Relaxed structures from a DFT study of the aqueous cleavage of the Si-C bond of Si(OH)3-CH2SiH3 (a cluster model of SiC or SiCO) by acid hydrolysis with H3O⁺; 2 further explicit waters

They can include metastable forms and fragments. Learned potentials proposed many of the starting structures.

The reactants' complex (1 C, 15 H, 6 O and 2 Si atoms, charge +1, singlet), relaxed in B3LYP-D4 in a continuum of water:
24
pbc="F F F"
O -0.171 -1.62 0.662
Si -0.43 0.025 0.699
O 1.11 0.643 0.752
O -1.183 0.388 -0.701
C -1.455 0.591 2.117
Si -1.936 2.407 2.166
O 3.072 -0.716 -0.695
O 1.251 -2.277 -1.49
O -0.197 -0.774 -3.049
H 0.17 -2.058 1.459
H 1.234 1.601 0.838
H -0.848 0.037 -1.558
H -2.385 -0.005 2.132
H -0.907 0.359 3.048
H -2.856 2.737 1.048
H -0.73 3.269 2.049
H -2.616 2.724 3.447
H -0.867 -1.207 -3.605
H 3.474 -0.157 -1.378
H 2.49 -0.118 -0.167
H 2.077 -1.68 -1.257
H 0.676 -2.209 -0.667
H 0.732 -1.774 -2.203
H 0.294 -0.185 -3.647

The products' complex (1 C, 15 H, 6 O and 2 Si atoms, charge +1, singlet), relaxed in B3LYP-D4 in a continuum of water:
24
pbc="F F F"
O -0.471 -0.69 2.073
Si -1.284 0.66 1.619
O -0.439 2.035 1.811
O -2.62 0.941 2.504
C 2.056 0.61 -0.677
Si 1.142 1.384 -2.112
O -1.043 -1.872 -1.27
O 0.506 -2.677 0.454
O -1.615 0.321 0.041
H -0.211 -0.788 3.003
H 0.444 2.115 1.419
H -3.316 0.269 2.544
H 2.885 -0.018 -1.041
H 2.473 1.385 -0.015
H 0.468 0.342 -2.936
H 2.075 2.131 -2.999
H 0.101 2.337 -1.644
H 1.382 -0.027 -0.085
H 0.281 -1.994 1.133
H -1.316 -0.998 -0.843
H -0.601 -1.658 -2.112
H 1.437 -2.526 0.224
H -0.307 -2.286 -0.578
H -2.027 1.005 -0.51

An intermediate (1 C, 15 H, 6 O and 2 Si atoms, charge +1, singlet), relaxed in B3LYP-D4 in a continuum of water:
24
pbc="F F F"
O -0.729 -1.779 0.706
Si -0.116 -0.338 1.025
O -0.757 0.286 2.338
O 1.448 -0.099 0.819
C -0.974 0.888 -0.568
Si -1.755 1.962 -1.964
O 2.613 -1.457 -1.064
O 0.443 -3.213 -1.197
O 0.08 2.456 3.498
H -0.037 -3.232 -2.042
H 0.07 3.225 2.904
H 1.958 -0.605 0.099
H -0.395 0.175 -1.175
H -0.403 1.658 -0.026
H -2.591 2.994 -1.315
H -2.566 1.065 -2.812
H -0.645 2.57 -2.728
H -1.889 0.509 -0.087
H 3.433 -1.895 -0.784
H 1.963 -2.183 -1.207
H 0.593 -4.145 -0.968
H -0.333 -2.357 -0.01
H 1.004 2.381 3.788
H -0.416 1.135 2.769

An intermediate (1 C, 15 H, 6 O and 2 Si atoms, charge +1, singlet), relaxed in B3LYP-D4 in a continuum of water:
24
pbc="F F F"
O -0.727 -1.093 0.389
Si -1.022 0.398 0.867
O -1.493 0.6 2.366
O -1.637 1.452 -0.15
C 2.017 0.709 -1.278
Si 2.034 0.808 0.564
O -1.388 0.998 -2.673
O -0.711 -1.665 -2.177
O -0.928 -0.993 4.316
H -0.705 -1.356 -0.583
H -0.639 1.483 -3.054
H 0.019 -1.207 4.352
H 1.557 1.611 -1.711
H 3.059 0.642 -1.632
H 2.633 2.027 1.144
H 2.406 -0.42 1.29
H 0.552 1.031 1.033
H 1.471 -0.18 -1.624
H -1.113 0.052 -2.676
H -1.259 -0.045 3.118
H -1.359 -2.337 -2.447
H 0.145 -1.984 -2.509
H -1.538 1.323 -1.16
H -1.374 -1.852 4.234
